Relaxed surfaces of Zr9C6In4 (R-3m)

Miller indices refer to the conventional cell with roughly a = 3.4 Å, c = 98.2 Å. A slab's termination, or an adsorbate's site, needn't be the most stable one. Unless it was free, the lattice is the bulk crystal's, which may come from another functional.

A (0001) slab with H added as an adsorbate (C24HIn16Zr36), relaxed in RPBE with the first 40 atoms held:
77
Lattice="6.7828 0 0 -3.3914 5.874 0 0 0 45.7202" pbc="T T F"
In 0 0 6.179
In 3.391 0 6.179
In -1.696 2.937 6.179
In 1.696 2.937 6.179
Zr 1.696 0.979 8.742
Zr 5.087 0.979 8.742
Zr 0 3.916 8.742
Zr 3.391 3.916 8.742
C 0 1.958 9.908
C 3.391 1.958 9.908
C -1.696 4.895 9.908
C 1.696 4.895 9.908
Zr 0 0 11.316
Zr 3.391 0 11.316
Zr -1.696 2.937 11.316
Zr 1.696 2.937 11.316
C 1.696 0.979 12.742
C 5.087 0.979 12.742
C 0 3.916 12.742
C 3.391 3.916 12.742
Zr 0 1.958 13.892
Zr 3.391 1.958 13.892
Zr -1.696 4.895 13.892
Zr 1.696 4.895 13.892
In 0 0 16.464
In 3.391 0 16.464
In -1.696 2.937 16.464
In 1.696 2.937 16.464
Zr 0 1.958 19.036
Zr 3.391 1.958 19.036
Zr -1.696 4.895 19.036
Zr 1.696 4.895 19.036
C 1.696 0.979 20.189
C 5.087 0.979 20.189
C 0 3.916 20.189
C 3.391 3.916 20.189
Zr 0 0 21.61
Zr 3.391 0 21.61
Zr -1.696 2.937 21.61
Zr 1.696 2.937 21.61
C 0 1.958 23.031
C 3.391 1.958 23.032
C -1.696 4.895 23.031
C 1.696 4.895 23.031
Zr 1.696 0.979 24.186
Zr 5.087 0.979 24.186
Zr 0 3.916 24.186
Zr 3.391 3.916 24.186
In 0 0 26.758
In -1.695 2.937 26.755
In 1.695 2.937 26.755
In 0 5.873 26.755
Zr 1.696 0.979 29.328
Zr 5.086 0.979 29.328
Zr 0 3.916 29.327
Zr 3.391 3.915 29.328
C 0 1.957 30.479
C 3.391 1.958 30.477
C -1.697 4.896 30.479
C 1.697 4.896 30.479
Zr 0 0 31.901
Zr -1.695 2.937 31.907
Zr 1.695 2.937 31.907
Zr 0 5.873 31.907
C 1.701 0.982 33.323
C 5.082 0.982 33.323
C 0 3.916 33.307
C 3.391 3.91 33.323
Zr 0 1.956 34.472
Zr 3.391 1.958 34.506
Zr -1.697 4.896 34.472
Zr 1.697 4.896 34.472
In 0 0 37.05
In -1.626 2.977 37.033
In 1.626 2.977 37.033
In 0 5.794 37.033
H 0 0 38.8

A (0001) slab with H added as an adsorbate (C24HIn16Zr36), relaxed in RPBE with the first 40 atoms held:
77
Lattice="6.7828 0 0 -3.3914 5.874 0 0 0 45.7202" pbc="T T F"
In 0 0 6.179
In 3.391 0 6.179
In -1.696 2.937 6.179
In 1.696 2.937 6.179
Zr 1.696 0.979 8.742
Zr 5.087 0.979 8.742
Zr 0 3.916 8.742
Zr 3.391 3.916 8.742
C 0 1.958 9.908
C 3.391 1.958 9.908
C -1.696 4.895 9.908
C 1.696 4.895 9.908
Zr 0 0 11.316
Zr 3.391 0 11.316
Zr -1.696 2.937 11.316
Zr 1.696 2.937 11.316
C 1.696 0.979 12.742
C 5.087 0.979 12.742
C 0 3.916 12.742
C 3.391 3.916 12.742
Zr 0 1.958 13.892
Zr 3.391 1.958 13.892
Zr -1.696 4.895 13.892
Zr 1.696 4.895 13.892
In 0 0 16.464
In 3.391 0 16.464
In -1.696 2.937 16.464
In 1.696 2.937 16.464
Zr 0 1.958 19.036
Zr 3.391 1.958 19.036
Zr -1.696 4.895 19.036
Zr 1.696 4.895 19.036
C 1.696 0.979 20.189
C 5.087 0.979 20.189
C 0 3.916 20.189
C 3.391 3.916 20.189
Zr 0 0 21.61
Zr 3.391 0 21.61
Zr -1.696 2.937 21.61
Zr 1.696 2.937 21.61
C 0 1.958 23.033
C 3.392 1.958 23.032
C -1.696 4.895 23.032
C 1.696 4.895 23.032
Zr 1.696 0.979 24.187
Zr 5.087 0.979 24.187
Zr 0 3.917 24.187
Zr 3.391 3.916 24.187
In 3.394 0.001 26.755
In -1.696 2.939 26.755
In 1.696 2.937 26.758
In -3.39 5.873 26.755
Zr 1.697 0.98 29.325
Zr 5.089 0.98 29.322
Zr 0.002 3.917 29.325
Zr 3.392 3.916 29.327
C 0.002 1.959 30.476
C 3.394 1.957 30.476
C -1.694 4.896 30.477
C 1.697 4.898 30.476
Zr -0.001 0.002 31.902
Zr 3.399 0.004 31.901
Zr -1.695 2.936 31.902
Zr 1.694 2.936 31.911
C 1.693 0.989 33.317
C 5.082 0.976 33.315
C 0.007 3.909 33.317
C 3.398 3.92 33.305
Zr -0.018 1.948 34.492
Zr 3.388 1.974 34.484
Zr -1.679 4.905 34.452
Zr 1.708 4.885 34.484
In 1.534 2.844 37.032
In 3.515 0.072 37.05
In 4.986 2.964 37.056
In 3.364 5.773 37.056
H 4.169 4.365 38.282

A (0001) slab with H added as an adsorbate (C24HIn16Zr36), relaxed in RPBE with the first 40 atoms held:
77
Lattice="6.7828 0 0 -3.3914 5.874 0 0 0 45.7202" pbc="T T F"
In 0 0 6.179
In 3.391 0 6.179
In -1.696 2.937 6.179
In 1.696 2.937 6.179
Zr 1.696 0.979 8.742
Zr 5.087 0.979 8.742
Zr 0 3.916 8.742
Zr 3.391 3.916 8.742
C 0 1.958 9.908
C 3.391 1.958 9.908
C -1.696 4.895 9.908
C 1.696 4.895 9.908
Zr 0 0 11.316
Zr 3.391 0 11.316
Zr -1.696 2.937 11.316
Zr 1.696 2.937 11.316
C 1.696 0.979 12.742
C 5.087 0.979 12.742
C 0 3.916 12.742
C 3.391 3.916 12.742
Zr 0 1.958 13.892
Zr 3.391 1.958 13.892
Zr -1.696 4.895 13.892
Zr 1.696 4.895 13.892
In 0 0 16.464
In 3.391 0 16.464
In -1.696 2.937 16.464
In 1.696 2.937 16.464
Zr 0 1.958 19.036
Zr 3.391 1.958 19.036
Zr -1.696 4.895 19.036
Zr 1.696 4.895 19.036
C 1.696 0.979 20.189
C 5.087 0.979 20.189
C 0 3.916 20.189
C 3.391 3.916 20.189
Zr 0 0 21.61
Zr 3.391 0 21.61
Zr -1.696 2.937 21.61
Zr 1.696 2.937 21.61
C 0 1.958 23.031
C 3.391 1.958 23.031
C -1.696 4.895 23.031
C 1.696 4.895 23.031
Zr 1.696 0.979 24.184
Zr 5.087 0.979 24.186
Zr 0 3.916 24.186
Zr 3.391 3.916 24.186
In 0 0 26.752
In 3.392 0 26.752
In -1.696 2.937 26.754
In 1.696 2.938 26.752
Zr 1.696 0.979 29.313
Zr 5.087 0.98 29.32
Zr -0.001 3.916 29.32
Zr 3.392 3.916 29.32
C -0.002 1.959 30.468
C 3.393 1.959 30.468
C -1.696 4.893 30.468
C 1.696 4.895 30.458
Zr 0.001 0.001 31.902
Zr 3.39 0.001 31.902
Zr -1.696 2.937 31.913
Zr 1.696 2.935 31.902
C 1.696 0.979 33.207
C 5.087 0.978 33.318
C 0.001 3.917 33.318
C 3.39 3.917 33.318
Zr 0.029 1.941 34.485
Zr 3.363 1.941 34.485
Zr -1.696 4.928 34.485
Zr 1.696 4.895 34.482
H 1.696 0.979 35.545
In -1.696 2.937 37.06
In 1.696 2.984 37.172
In 0.04 5.851 37.172
In 3.351 5.851 37.172

A (0001) slab with O added as an adsorbate (C24In16OZr36), relaxed in RPBE with the first 40 atoms held:
77
Lattice="6.7828 0 0 -3.3914 5.874 0 0 0 45.7202" pbc="T T F"
In 0 0 6.179
In 3.391 0 6.179
In -1.696 2.937 6.179
In 1.696 2.937 6.179
Zr 1.696 0.979 8.742
Zr 5.087 0.979 8.742
Zr 0 3.916 8.742
Zr 3.391 3.916 8.742
C 0 1.958 9.908
C 3.391 1.958 9.908
C -1.696 4.895 9.908
C 1.696 4.895 9.908
Zr 0 0 11.316
Zr 3.391 0 11.316
Zr -1.696 2.937 11.316
Zr 1.696 2.937 11.316
C 1.696 0.979 12.742
C 5.087 0.979 12.742
C 0 3.916 12.742
C 3.391 3.916 12.742
Zr 0 1.958 13.892
Zr 3.391 1.958 13.892
Zr -1.696 4.895 13.892
Zr 1.696 4.895 13.892
In 0 0 16.464
In 3.391 0 16.464
In -1.696 2.937 16.464
In 1.696 2.937 16.464
Zr 0 1.958 19.036
Zr 3.391 1.958 19.036
Zr -1.696 4.895 19.036
Zr 1.696 4.895 19.036
C 1.696 0.979 20.189
C 5.087 0.979 20.189
C 0 3.916 20.189
C 3.391 3.916 20.189
Zr 0 0 21.61
Zr 3.391 0 21.61
Zr -1.696 2.937 21.61
Zr 1.696 2.937 21.61
C 0 1.958 23.032
C 3.391 1.958 23.032
C -1.696 4.895 23.032
C 1.696 4.895 23.032
Zr 1.696 0.979 24.186
Zr 5.087 0.979 24.185
Zr 0 3.916 24.186
Zr 3.391 3.916 24.186
In -0.001 0.001 26.754
In 3.392 0.001 26.754
In -1.696 2.936 26.754
In 1.696 2.937 26.757
Zr 1.696 0.98 29.326
Zr 5.087 0.979 29.322
Zr 0.001 3.915 29.326
Zr 3.39 3.915 29.326
C -0.002 1.957 30.475
C 3.393 1.957 30.475
C -1.696 4.895 30.475
C 1.696 4.897 30.475
Zr 3.394 0.002 31.903
Zr 6.78 0.002 31.903
Zr 1.696 2.937 31.914
Zr 5.087 2.934 31.903
C 1.696 0.979 33.306
C 5.087 0.979 33.327
C 0 3.916 33.306
C 3.392 3.916 33.306
Zr 0.003 1.959 34.492
Zr 3.389 1.959 34.492
Zr -1.696 4.895 34.451
Zr 1.696 4.892 34.492
In 1.696 2.937 36.994
In 3.435 0.025 37.059
In 6.739 0.025 37.059
In 5.087 2.886 37.059
O -1.696 4.895 37.951

A (0001) slab with O added as an adsorbate (C24In16OZr36), relaxed in RPBE with the first 40 atoms held:
77
Lattice="6.7828 0 0 -3.3914 5.874 0 0 0 45.7202" pbc="T T F"
In 0 0 6.179
In 3.391 0 6.179
In -1.696 2.937 6.179
In 1.696 2.937 6.179
Zr 1.696 0.979 8.742
Zr 5.087 0.979 8.742
Zr 0 3.916 8.742
Zr 3.391 3.916 8.742
C 0 1.958 9.908
C 3.391 1.958 9.908
C -1.696 4.895 9.908
C 1.696 4.895 9.908
Zr 0 0 11.316
Zr 3.391 0 11.316
Zr -1.696 2.937 11.316
Zr 1.696 2.937 11.316
C 1.696 0.979 12.742
C 5.087 0.979 12.742
C 0 3.916 12.742
C 3.391 3.916 12.742
Zr 0 1.958 13.892
Zr 3.391 1.958 13.892
Zr -1.696 4.895 13.892
Zr 1.696 4.895 13.892
In 0 0 16.464
In 3.391 0 16.464
In -1.696 2.937 16.464
In 1.696 2.937 16.464
Zr 0 1.958 19.036
Zr 3.391 1.958 19.036
Zr -1.696 4.895 19.036
Zr 1.696 4.895 19.036
C 1.696 0.979 20.189
C 5.087 0.979 20.189
C 0 3.916 20.189
C 3.391 3.916 20.189
Zr 0 0 21.61
Zr 3.391 0 21.61
Zr -1.696 2.937 21.61
Zr 1.696 2.937 21.61
C 0 1.958 23.032
C 3.392 1.958 23.032
C -1.696 4.894 23.032
C 1.696 4.895 23.032
Zr 1.696 0.979 24.186
Zr 5.087 0.979 24.186
Zr 0 3.915 24.185
Zr 3.392 3.915 24.185
In 0.003 0 26.758
In 3.388 0 26.758
In 1.696 2.931 26.758
In 5.087 2.935 26.754
Zr 1.696 0.976 29.336
Zr 5.087 0.975 29.327
Zr 0.001 3.913 29.327
Zr 3.391 3.913 29.327
C -0.002 1.956 30.481
C 3.393 1.956 30.481
C -1.696 4.89 30.481
C 1.696 4.892 30.482
Zr 1.696 2.942 31.908
Zr 5.087 2.933 31.894
Zr 0.007 5.866 31.909
Zr 3.384 5.866 31.909
C 1.696 0.975 33.314
C 5.087 0.963 33.331
C 0.01 3.918 33.331
C 3.381 3.918 33.331
Zr -0.002 1.955 34.458
Zr 3.394 1.955 34.458
Zr -1.696 4.887 34.458
Zr 1.696 4.89 34.546
In 5.087 2.929 36.978
In 0.037 0.017 37.101
In 3.354 0.017 37.101
In 1.696 2.89 37.102
O 1.696 0.973 38.215
